Relaxed surfaces of BaCu2Te2 (Pnma)

Miller indices refer to the conventional cell with roughly a = 10.1 Å, b = 4.5 Å, c = 11.5 Å. A slab's termination, or an adsorbate's site, needn't be the most stable one. Unless it was free, the lattice is the bulk crystal's, which may come from another functional.

A (210) slab (16 Ba, 32 Cu and 32 Te atoms), relaxed in r2SCAN with the first 28 atoms held:
80
Lattice="11.4879 0 0 0 13.4791 0 0 0 29.0209" pbc="T T F"
Te 0.444 4.881 12.209
Te 5.3 11.621 12.209
Te 11.044 0.981 12.675
Te 6.188 7.72 12.675
Te 7.684 3.83 13.132
Te 9.548 10.569 13.132
Ba 7.785 0.229 13.334
Ba 9.447 6.969 13.334
Cu 10.193 3.247 13.643
Cu 7.039 9.987 13.643
Cu 5.229 3.084 13.786
Cu 0.515 9.823 13.786
Cu 6.259 5.71 14.439
Cu 10.973 12.449 14.439
Cu 1.295 5.546 14.582
Cu 4.449 12.286 14.582
Ba 2.041 1.824 14.891
Ba 3.703 8.564 14.891
Te 3.804 4.964 15.093
Te 1.94 11.703 15.093
Te 5.3 1.073 15.55
Te 0.444 7.812 15.55
Te 11.044 3.912 16.016
Te 6.188 10.652 16.016
Te 9.548 0.021 16.473
Te 7.684 6.761 16.473
Ba 7.785 3.16 16.675
Ba 9.447 9.9 16.675
Ba 3.597 2.664 8.328
Ba 2.147 9.403 8.328
Te 1.987 5.989 8.484
Te 3.757 12.729 8.484
Te 0.33 2.14 8.735
Cu 4.448 6.556 8.679
Te 5.414 8.879 8.735
Cu 1.296 13.296 8.679
Te 6.191 4.714 9.213
Te 11.04 11.454 9.213
Te 7.735 0.863 9.864
Ba 9.385 4.051 9.947
Te 9.497 7.602 9.864
Ba 7.847 10.79 9.947
Cu 10.427 0.364 10.123
Cu 6.805 7.103 10.123
Cu 5.23 0.229 10.462
Cu 0.514 6.969 10.462
Cu 6.205 2.702 10.972
Cu 11.027 9.442 10.972
Cu 1.274 2.632 11.102
Cu 4.47 9.371 11.102
Ba 3.715 5.6 11.555
Ba 2.029 12.34 11.555
Te 3.768 2.039 11.845
Te 1.976 8.779 11.845
Cu 5.252 5.95 17.145
Cu 0.492 12.689 17.145
Cu 10.287 6.285 17.224
Cu 6.945 13.024 17.224
Cu 11.136 1.779 17.433
Cu 6.096 8.518 17.433
Cu 5.262 1.451 18.073
Ba 2.223 4.747 18.15
Cu 0.482 8.191 18.073
Ba 3.521 11.487 18.15
Te 1.867 1.111 18.645
Cu 10.415 4.15 18.581
Te 3.877 7.851 18.645
Cu 6.817 10.89 18.581
Te 5.342 3.915 19.047
Te 0.402 10.654 19.047
Cu 7.011 2.05 19.726
Cu 10.221 8.789 19.726
Cu 11.449 2.207 19.791
Te 11.17 6.4 19.78
Cu 5.783 8.946 19.791
Te 6.062 13.139 19.78
Ba 7.738 6.181 19.927
Ba 9.494 12.92 19.927
Te 9.215 2.94 20.56
Te 8.017 9.68 20.56

A (210) slab (16 Ba, 32 Cu and 32 Te atoms), relaxed in r2SCAN with the first 28 atoms held:
80
Lattice="11.4879 0 0 0 13.4791 0 0 0 28.5121" pbc="T T F"
Te 3.804 2.032 11.896
Te 1.94 8.772 11.896
Te 0.444 4.881 12.353
Te 5.3 11.621 12.353
Te 11.044 0.981 12.818
Te 6.188 7.72 12.818
Te 7.684 3.83 13.275
Te 9.548 10.569 13.275
Ba 7.785 0.229 13.478
Ba 9.447 6.969 13.478
Cu 10.193 3.247 13.786
Cu 7.039 9.987 13.786
Cu 5.229 3.084 13.93
Cu 0.515 9.823 13.93
Cu 6.259 5.71 14.582
Cu 10.973 12.449 14.582
Cu 1.295 5.546 14.726
Cu 4.449 12.286 14.726
Ba 2.041 1.824 15.035
Ba 3.703 8.564 15.035
Te 3.804 4.964 15.237
Te 1.94 11.703 15.237
Te 5.3 1.073 15.694
Te 0.444 7.812 15.694
Te 11.044 3.912 16.159
Te 6.188 10.652 16.159
Te 9.548 0.021 16.616
Te 7.684 6.761 16.616
Te 2.239 5.921 7.798
Te 3.505 12.661 7.798
Ba 3.653 2.659 8.344
Ba 2.091 9.399 8.344
Te 0.359 2.308 8.711
Cu 0.095 6.658 8.682
Cu 4.476 6.669 8.651
Te 5.385 9.047 8.711
Cu 1.268 13.408 8.651
Cu 5.649 13.398 8.682
Te 6.165 4.785 9.347
Te 11.067 11.524 9.347
Te 7.665 0.883 9.791
Te 9.567 7.622 9.791
Ba 9.36 4.037 10.167
Ba 7.872 10.777 10.167
Cu 10.945 0.482 10.294
Cu 6.287 7.221 10.294
Cu 5.484 0.338 11.056
Cu 0.26 7.078 11.056
Cu 1.203 2.547 11.156
Cu 6.243 2.836 11.184
Cu 4.541 9.287 11.156
Cu 10.989 9.576 11.184
Ba 3.664 5.584 11.678
Ba 2.08 12.324 11.678
Ba 7.824 3.209 16.834
Ba 9.408 9.949 16.834
Cu 5.245 5.957 17.328
Cu 0.499 12.697 17.328
Cu 10.285 6.246 17.356
Cu 6.947 12.986 17.356
Cu 11.228 1.715 17.456
Cu 6.004 8.455 17.456
Cu 5.201 1.572 18.218
Cu 0.543 8.312 18.218
Ba 2.128 4.756 18.345
Ba 3.616 11.495 18.345
Te 1.921 1.171 18.721
Te 3.823 7.91 18.721
Te 5.323 4.009 19.165
Te 0.421 10.748 19.165
Cu 11.393 2.135 19.83
Te 11.128 6.485 19.801
Cu 5.839 8.874 19.83
Te 6.103 13.225 19.801
Cu 7.012 2.125 19.861
Cu 10.22 8.864 19.861
Ba 7.835 6.134 20.168
Ba 9.397 12.874 20.168
Te 9.249 2.872 20.715
Te 7.983 9.611 20.715

A (201) slab (24 Ba, 48 Cu and 48 Te atoms), relaxed in r2SCAN with the first 50 atoms held:
120
Lattice="8.8891 0 0 0 25.1109 0 0 0 29.7065" pbc="T T F"
Cu 1.111 16.549 12.289
Cu 5.556 16.549 12.289
Te 1.111 13.903 12.372
Te 5.556 13.903 12.372
Ba 1.111 20.142 12.536
Ba 5.556 20.142 12.536
Cu 1.111 2.25 12.821
Cu 5.556 2.25 12.821
Te 1.111 9.452 12.806
Te 5.556 9.452 12.806
Te 1.111 24.753 13.124
Te 5.556 24.753 13.124
Ba 1.111 6.066 13.206
Ba 5.556 6.066 13.206
Cu 3.333 23.226 13.194
Cu 7.778 23.226 13.194
Te 3.333 3.459 13.452
Te 7.778 3.459 13.452
Cu 3.333 9.102 14.124
Cu 7.778 9.102 14.124
Cu 1.111 11.92 14.093
Cu 5.556 11.92 14.093
Te 1.111 17.564 14.765
Te 5.556 17.564 14.765
Ba 3.333 14.956 15.011
Ba 7.778 14.956 15.011
Cu 1.111 22.907 15.023
Cu 5.556 22.907 15.023
Te 3.333 21.38 15.093
Te 7.778 21.38 15.093
Te 3.333 11.571 15.411
Te 7.778 11.571 15.411
Cu 3.333 18.772 15.396
Cu 7.778 18.772 15.396
Ba 3.333 0.88 15.682
Ba 7.778 0.88 15.682
Te 3.333 7.12 15.845
Te 7.778 7.12 15.845
Cu 3.333 4.473 15.928
Cu 7.778 4.473 15.928
Cu 1.111 6.038 16.925
Cu 5.556 6.038 16.925
Te 1.111 3.391 17.007
Te 5.556 3.391 17.007
Ba 1.111 9.631 17.171
Ba 5.556 9.631 17.171
Te 1.111 24.051 17.441
Te 5.556 24.051 17.441
Cu 1.111 16.85 17.456
Cu 5.556 16.85 17.456
Te 1.111 19.735 7.514
Te 5.556 19.768 7.498
Ba 5.556 5.949 8.25
Te 5.556 10.022 8.342
Te 1.111 10.146 8.419
Cu 5.556 12.635 8.579
Cu 1.111 12.712 8.645
Te 3.353 13.963 8.693
Te 7.759 13.963 8.693
Cu 3.335 20.169 8.743
Cu 7.777 20.169 8.743
Ba 1.111 16.608 8.793
Ba 5.556 16.648 8.784
Cu 3.32 8.937 9.082
Cu 7.792 8.937 9.082
Cu 1.111 21.289 9.493
Cu 5.556 21.297 9.495
Te 5.556 2.979 9.854
Te 1.111 2.955 10.048
Cu 1.111 8.429 10.385
Cu 5.556 8.399 10.443
Te 3.287 6.749 10.483
Te 7.824 6.749 10.483
Ba 3.319 0.505 10.626
Ba 7.792 0.505 10.626
Te 3.332 22.17 10.641
Te 7.779 22.17 10.641
Cu 3.349 4.127 10.667
Cu 7.762 4.127 10.667
Ba 3.33 11.468 11.111
Ba 7.781 11.468 11.111
Cu 3.343 14.986 11.234
Cu 7.769 14.986 11.234
Te 3.333 17.621 11.216
Te 7.778 17.621 11.216
Ba 1.111 20.67 17.812
Ba 5.556 20.677 17.832
Cu 3.334 12.612 17.852
Cu 7.777 12.612 17.852
Te 1.111 14.27 17.892
Te 5.556 14.271 17.896
Te 3.335 18.072 18.034
Te 7.777 18.072 18.034
Cu 5.556 1.354 18.763
Cu 3.36 23.831 18.836
Cu 7.751 23.831 18.836
Cu 1.111 1.624 18.991
Cu 1.111 12.072 19.241
Cu 5.556 12.07 19.242
Ba 3.342 4.467 19.406
Ba 7.77 4.467 19.406
Te 1.111 7.058 19.531
Te 5.556 7.067 19.536
Cu 3.332 8.344 19.641
Cu 7.78 8.344 19.641
Te 3.333 10.914 19.892
Te 7.779 10.914 19.892
Te 3.371 1.17 20.175
Te 7.74 1.17 20.175
Ba 3.329 15.687 20.298
Ba 7.782 15.687 20.298
Cu 3.322 19.03 20.582
Cu 7.789 19.03 20.582
Te 3.374 21.722 20.554
Te 7.737 21.722 20.554
Cu 5.556 20.338 21.03
Cu 1.111 20.401 20.967
Ba 1.111 24.106 21.358
Te 1.111 17.948 21.704
Te 5.556 17.911 21.715

A (101) slab (8 Ba, 16 Cu and 16 Te atoms), relaxed in r2SCAN with the first 16 atoms held:
40
Lattice="4.4446 0 0 0 15.318 0 0 0 30.1555" pbc="T T F"
Te 1.111 13.914 12.227
Cu 1.111 1.338 12.707
Ba 3.333 4.51 12.663
Ba 1.111 10.808 13.634
Cu 3.333 13.98 13.589
Te 3.333 1.404 14.069
Cu 1.111 7.054 14.421
Te 3.333 8.398 14.656
Te 1.111 4.66 15.499
Te 3.333 12.611 15.83
Cu 3.333 3.227 16.028
Ba 1.111 0.088 16.334
Cu 3.333 10.114 16.709
Cu 1.111 11.907 17.186
Ba 3.333 6.614 17.562
Cu 1.111 3.476 17.867
Te 1.111 13.068 7.87
Te 3.333 5.969 8.121
Cu 3.333 12.15 8.804
Ba 1.111 8.593 8.851
Cu 3.333 3.846 9.494
Cu 1.111 5.251 9.487
Ba 3.333 15.193 9.907
Te 1.111 2.642 10.326
Cu 1.111 12.096 10.276
Te 3.333 10.519 10.812
Te 1.111 6.858 11.673
Cu 3.333 8.182 11.961
Te 1.111 9.407 18.048
Te 3.333 2.028 18.357
Te 1.111 13.502 19.375
Te 1.111 5.341 19.958
Ba 3.333 10.867 20.206
Cu 3.333 14.317 20.531
Cu 3.333 6.452 20.877
Ba 1.111 2.138 21.044
Cu 1.111 7.642 21.446
Cu 1.111 14.463 21.833
Te 3.333 8.394 22.484
Te 3.333 0.067 22.845

A (111) slab (12 Ba, 24 Cu and 24 Te atoms), relaxed in r2SCAN:
60
Lattice="11.0645 0 0 1.7854 12.1877 0 0 0 27.9428" pbc="T T F"
Te 7.326 0.17 8.245
Cu 9.892 10.086 8.633
Ba 6.47 10.073 9.031
Ba 5.285 3.853 9.116
Te 3.574 1.041 9.577
Te 3.017 9.63 9.639
Te 10.222 7.947 9.751
Cu 1.853 2.862 9.929
Cu 3.884 7.264 9.969
Cu 8.283 1.655 10.067
Te 6.386 6.83 10.195
Te 10.791 1.656 10.51
Cu 6.031 0.642 10.591
Te 2.41 5.234 10.567
Cu 1.556 7.782 10.926
Cu 3.725 11.741 10.935
Ba 10.061 4.902 11.304
Ba 11.261 10.871 11.404
Cu 8.392 8.26 11.573
Te 6.963 2.855 11.902
Te 7.602 10.738 12.236
Cu 6.362 5.384 12.381
Ba 3.542 2.551 12.8
Ba 4.68 8.66 12.789
Cu 10.96 1.702 13.1
Cu 2.052 5.802 13.192
Te 3.672 11.868 13.508
Cu 6.678 0.703 13.551
Te 12.259 8.276 13.578
Te 8.352 6.686 13.709
Te 4.497 5.501 14.233
Te 9.178 0.32 14.435
Te 0.591 3.912 14.365
Cu 6.172 11.485 14.392
Cu 10.798 6.385 14.751
Cu 1.889 10.485 14.843
Ba 9.308 9.637 15.143
Ba 8.169 3.528 15.153
Cu 6.488 6.804 15.561
Te 5.248 1.449 15.707
Te 5.886 9.332 16.041
Cu 4.458 3.928 16.37
Ba 1.589 1.317 16.539
Ba 2.789 7.285 16.639
Cu 9.125 0.447 17.008
Cu 11.294 4.406 17.017
Te 10.44 6.953 17.376
Te 2.059 10.532 17.433
Cu 6.819 11.545 17.352
Te 6.464 5.358 17.748
Cu 4.566 10.533 17.876
Cu 8.966 4.924 17.974
Cu 10.997 9.325 18.013
Te 2.628 4.241 18.192
Te 9.833 2.558 18.303
Te 9.276 11.147 18.366
Ba 7.565 8.334 18.827
Ba 6.38 2.115 18.912
Cu 2.958 2.101 19.31
Te 5.524 12.018 19.698
